Relaxed structures: YOI on ZrS3

In the stack, the two sheets are strained by up to about 3% to share a cell.

The stack (I12O12S30Y12Zr10), relaxed in r2SCAN+rVV10:
76
Lattice="8.8389 0 0 3.2497 10.5191 0 0 0 29.5182" pbc="T T F"
S 1.216 0.151 6.994
S 2.432 1.821 6.989
S 7.168 2.258 6.994
S 8.385 3.927 6.991
S 4.282 4.359 6.997
S 5.498 6.029 6.991
S 10.238 6.462 6.997
S 2.613 8.132 6.993
S 7.352 8.567 6.996
S 8.569 10.236 6.995
Zr 9.223 2.043 8.58
Zr 6.335 4.146 8.583
Zr 3.451 6.249 8.583
Zr 9.405 8.352 8.585
Zr 6.517 10.456 8.582
S 4.801 2.039 9.449
S 10.942 10.459 9.449
S 1.918 4.148 9.453
S 7.868 6.251 9.457
S 4.985 8.354 9.455
S 1.826 0.993 10.464
S 7.782 3.096 10.463
S 4.896 5.201 10.465
S 10.849 7.301 10.467
S 7.961 9.407 10.465
Zr 6.247 0.992 11.329
Zr 3.36 3.093 11.333
Zr 9.312 5.196 11.339
Zr 6.431 7.306 11.341
Zr 3.545 9.413 11.334
S 8.291 0.773 12.939
S 4.209 1.215 12.945
S 5.417 2.889 12.888
S 1.312 3.309 12.926
S 2.526 4.98 12.927
S 7.264 5.424 12.943
S 8.492 7.086 12.926
S 4.379 7.529 12.925
S 5.598 9.197 12.928
S 10.326 9.621 12.896
I 2.051 1.048 16.521
I 9.03 4.557 16.526
I 3.679 6.302 16.544
I 7.163 8.06 16.527
I 5.543 2.795 16.555
I 10.659 9.811 16.556
Y 4.729 0.17 18.441
Y 8.219 1.922 18.441
Y 2.866 3.676 18.44
Y 6.355 5.431 18.44
Y 9.843 7.181 18.44
Y 4.492 8.936 18.44
O 0.312 0.171 19.515
O 6.474 1.046 19.533
O 3.797 1.923 19.514
O 1.123 2.8 19.531
O 7.288 3.677 19.513
O 4.611 4.553 19.533
O 1.935 5.429 19.514
O 8.098 6.306 19.531
O 5.424 7.183 19.514
O 2.748 8.059 19.533
O 8.91 8.935 19.513
O 6.235 9.813 19.531
Y 2.054 1.047 20.606
Y 5.543 2.8 20.604
Y 9.03 4.553 20.606
Y 3.679 6.306 20.605
Y 7.168 8.059 20.605
Y 10.655 9.812 20.604
I 4.729 0.169 22.509
I 8.217 1.922 22.509
I 2.866 3.675 22.509
I 6.354 5.428 22.509
I 9.842 7.181 22.509
I 4.491 8.935 22.509
